Relaxed structures from a DFT study of the reaction PH2* → PH* + H* (decomposition of an adsorbed fragment; the group's H moves to a surface Ge atom that is three or more bonds from its site, and its P atom bonds to a surface Sn atom that is bonded to its site) at the two atoms of one dimer (Ge-PH2 and Sn-H) on otherwise clean Ge(001)-2×1

They can include metastable forms and reference structures, such as a clean host or a free molecule. Learned potentials proposed many of the starting structures, and made any amorphous part.

A slab (Ge111H37PSn), relaxed in r2SCAN+rVV10 with the first 64 atoms held:
150
Lattice="16.001 0 0 0 16.001 0 0 0 25" pbc="T T F"
H 2 0.829 6
H 6 0.829 6
H 10.001 0.829 6
H 14.001 0.829 6
H 2 3.171 6
H 6 3.171 6
H 10.001 3.171 6
H 14.001 3.171 6
H 2 4.829 6
H 6 4.829 6
H 10.001 4.829 6
H 14.001 4.829 6
H 2 7.171 6
H 6 7.171 6
H 10.001 7.171 6
H 14.001 7.171 6
H 2 8.83 6
H 6 8.83 6
H 10.001 8.83 6
H 14.001 8.83 6
H 2 11.172 6
H 6 11.172 6
H 10.001 11.172 6
H 14.001 11.172 6
H 2 12.83 6
H 6 12.83 6
H 10.001 12.83 6
H 14.001 12.83 6
H 2 15.172 6
H 6 15.172 6
H 10.001 15.172 6
H 14.001 15.172 6
Ge 2 2 7
Ge 6 2 7
Ge 10.001 2 7
Ge 14.001 2 7
Ge 2 6 7
Ge 6 6 7
Ge 10.001 6 7
Ge 14.001 6 7
Ge 2 10.001 7
Ge 6 10.001 7
Ge 10.001 10.001 7
Ge 14.001 10.001 7
Ge 2 14.001 7
Ge 6 14.001 7
Ge 10.001 14.001 7
Ge 14.001 14.001 7
Ge 0 2 8.414
Ge 4 2 8.414
Ge 8.001 2 8.414
Ge 12.001 2 8.414
Ge 0 6 8.414
Ge 4 6 8.414
Ge 8.001 6 8.414
Ge 12.001 6 8.414
Ge 0 10.001 8.414
Ge 4 10.001 8.414
Ge 8.001 10.001 8.414
Ge 12.001 10.001 8.414
Ge 0 14.001 8.414
Ge 4 14.001 8.414
Ge 8.001 14.001 8.414
Ge 12.001 14.001 8.414
Ge 4.06 -0.001 9.821
Ge 15.984 0.001 9.826
Ge 4.011 3.997 9.82
Ge 7.962 4.003 9.829
Ge 12.009 4.001 9.826
Ge 15.947 3.996 9.815
Ge 4.06 8.001 9.823
Ge 7.977 8 9.822
Ge 12.05 8 9.824
Ge 15.982 8.001 9.829
Ge 4.015 12.003 9.822
Ge 7.952 12.001 9.831
Ge 12.002 12.002 9.829
Ge 15.949 12.007 9.813
Ge 7.987 15.996 9.821
Ge 12.062 15.999 9.824
Ge 2.031 0.002 11.142
Ge 1.97 3.999 11.146
Ge 2.03 8.001 11.146
Ge 10.015 7.993 11.143
Ge 1.971 12.001 11.144
Ge 10.028 15.997 11.144
Ge 9.983 4.03 11.181
Ge 9.971 11.963 11.186
Ge 14.027 0.009 11.334
Ge 5.977 3.995 11.306
Ge 13.983 3.98 11.305
Ge 6.022 8.005 11.331
Ge 14.016 7.998 11.329
Ge 5.972 12.006 11.319
Ge 13.982 12.025 11.298
Ge 6.028 15.994 11.322
Ge 2 1.999 12.537
Ge 10.036 1.994 12.513
Ge 2.004 6 12.535
Ge 2.003 10.002 12.537
Ge 2.001 14.002 12.529
Ge 10.003 6.043 12.565
Ge 9.96 9.95 12.567
Ge 10 13.995 12.55
Ge 14.029 10.037 12.743
Ge 5.985 1.998 12.769
Ge 13.986 2.002 12.803
Ge 5.993 5.979 12.765
Ge 14.02 5.971 12.757
Ge 6.008 10.022 12.782
Ge 5.995 14.001 12.791
Ge 14.009 14.006 12.789
Ge 11.937 10.087 14.043
Ge 3.913 1.872 14.132
Ge 11.879 1.897 14.118
Ge 8.096 2.021 14.065
Ge 0.081 2.133 14.128
Ge 0.086 5.866 14.122
Ge 11.932 5.938 14.063
Ge 8.085 6 14.077
Ge 3.92 6.129 14.125
Ge 3.924 9.873 14.122
Ge 0.084 10.138 14.125
Ge 8.082 10.098 14.13
Ge 0.093 13.875 14.127
Ge 8.077 13.859 14.148
Ge 3.909 14.13 14.128
Ge 11.933 14.194 14.147
Ge 0.988 0.007 14.914
Ge 3.013 4.004 14.916
Ge 0.973 8 14.906
Ge 3.015 11.997 14.913
Ge 10.957 12.126 14.935
Ge 9.043 15.953 14.946
Ge 11.286 3.945 15.313
Ge 8.79 4.005 15.333
Ge 8.063 8.028 15.442
Sn 11.797 8.021 15.641
Ge 0.619 4.001 15.743
Ge 3.374 8.003 15.734
Ge 0.624 12.004 15.743
Ge 8.576 11.98 15.748
Ge 3.38 15.999 15.743
Ge 11.429 0.047 15.755
H 6.74 7.996 16.242
H 13.142 8.052 16.723
H 8.24 3.971 16.77
H 11.786 3.996 16.768
P 9.726 8.153 17.083
H 9.737 6.753 17.359

A slab (Ge111H35PSn), relaxed in r2SCAN+rVV10 with the first 64 atoms held:
148
Lattice="16.001 0 0 0 16.001 0 0 0 25" pbc="T T F"
H 2 0.829 6
H 6 0.829 6
H 10.001 0.829 6
H 14.001 0.829 6
H 2 3.171 6
H 6 3.171 6
H 10.001 3.171 6
H 14.001 3.171 6
H 2 4.829 6
H 6 4.829 6
H 10.001 4.829 6
H 14.001 4.829 6
H 2 7.171 6
H 6 7.171 6
H 10.001 7.171 6
H 14.001 7.171 6
H 2 8.83 6
H 6 8.83 6
H 10.001 8.83 6
H 14.001 8.83 6
H 2 11.172 6
H 6 11.172 6
H 10.001 11.172 6
H 14.001 11.172 6
H 2 12.83 6
H 6 12.83 6
H 10.001 12.83 6
H 14.001 12.83 6
H 2 15.172 6
H 6 15.172 6
H 10.001 15.172 6
H 14.001 15.172 6
Ge 2 2 7
Ge 6 2 7
Ge 10.001 2 7
Ge 14.001 2 7
Ge 2 6 7
Ge 6 6 7
Ge 10.001 6 7
Ge 14.001 6 7
Ge 2 10.001 7
Ge 6 10.001 7
Ge 10.001 10.001 7
Ge 14.001 10.001 7
Ge 2 14.001 7
Ge 6 14.001 7
Ge 10.001 14.001 7
Ge 14.001 14.001 7
Ge 0 2 8.414
Ge 4 2 8.414
Ge 8.001 2 8.414
Ge 12.001 2 8.414
Ge 0 6 8.414
Ge 4 6 8.414
Ge 8.001 6 8.414
Ge 12.001 6 8.414
Ge 0 10.001 8.414
Ge 4 10.001 8.414
Ge 8.001 10.001 8.414
Ge 12.001 10.001 8.414
Ge 0 14.001 8.414
Ge 4 14.001 8.414
Ge 8.001 14.001 8.414
Ge 12.001 14.001 8.414
Ge 4.069 0 9.825
Ge 12.061 -0.001 9.831
Ge 15.986 0.002 9.829
Ge 4.007 3.994 9.816
Ge 7.957 4.005 9.834
Ge 12.002 4.006 9.838
Ge 15.944 3.995 9.813
Ge 4.057 8 9.82
Ge 7.976 8 9.817
Ge 12.05 7.999 9.827
Ge 15.981 8 9.825
Ge 4.015 12.004 9.817
Ge 7.95 12.001 9.826
Ge 12.012 11.999 9.825
Ge 15.955 12.008 9.809
Ge 7.993 15.996 9.828
Ge 2.036 0.004 11.142
Ge 1.966 3.994 11.141
Ge 2.027 7.999 11.142
Ge 10.007 7.975 11.147
Ge 1.975 12.004 11.141
Ge 10.031 0.005 11.161
Ge 9.97 4.015 11.204
Ge 9.977 11.98 11.169
Ge 6.038 0.002 11.333
Ge 14.029 0.019 11.338
Ge 5.964 3.973 11.302
Ge 13.984 3.974 11.305
Ge 6.025 7.993 11.322
Ge 14.017 7.995 11.328
Ge 5.97 12.018 11.312
Ge 13.991 12.034 11.294
Ge 2.003 1.999 12.541
Ge 2 5.997 12.527
Ge 2.005 10.002 12.527
Ge 9.99 9.952 12.537
Ge 2.006 14.003 12.529
Ge 10.03 1.992 12.56
Ge 10.01 6.048 12.607
Ge 9.998 13.985 12.552
Ge 5.986 5.964 12.744
Ge 5.987 10.019 12.748
Ge 14.046 10.041 12.729
Ge 6.025 1.998 12.796
Ge 13.974 2.007 12.817
Ge 14.021 5.965 12.752
Ge 6.007 14.004 12.794
Ge 14.014 14.013 12.786
Ge 11.952 10.12 14.024
Ge 3.929 1.869 14.125
Ge 11.877 1.947 14.149
Ge 0.08 2.137 14.128
Ge 8.109 2.152 14.144
Ge 8.035 5.754 14.117
Ge 0.088 5.858 14.121
Ge 11.949 5.879 14.088
Ge 3.919 6.116 14.106
Ge 3.92 9.878 14.113
Ge 0.095 10.141 14.123
Ge 8.065 10.166 14.092
Ge 0.098 13.881 14.125
Ge 8.09 13.89 14.15
Ge 3.918 14.135 14.127
Ge 11.941 14.226 14.143
Ge 0.991 0.013 14.913
Ge 9.015 0.022 14.918
Ge 3.02 3.993 14.912
Ge 0.983 7.996 14.893
Ge 3.019 12.005 14.909
Ge 10.975 12.158 14.932
Ge 8.363 7.962 15.065
Ge 11.177 3.948 15.378
Sn 11.895 8.026 15.584
Ge 3.382 0.004 15.74
Ge 11.398 0.066 15.738
Ge 0.629 3.999 15.745
Ge 3.385 7.996 15.716
Ge 0.628 12.008 15.741
Ge 8.634 3.977 15.815
Ge 8.593 12 15.761
H 11.897 4.002 16.745
H 13.116 8.116 16.803
P 9.702 8.019 16.916
H 9.726 6.598 17.059
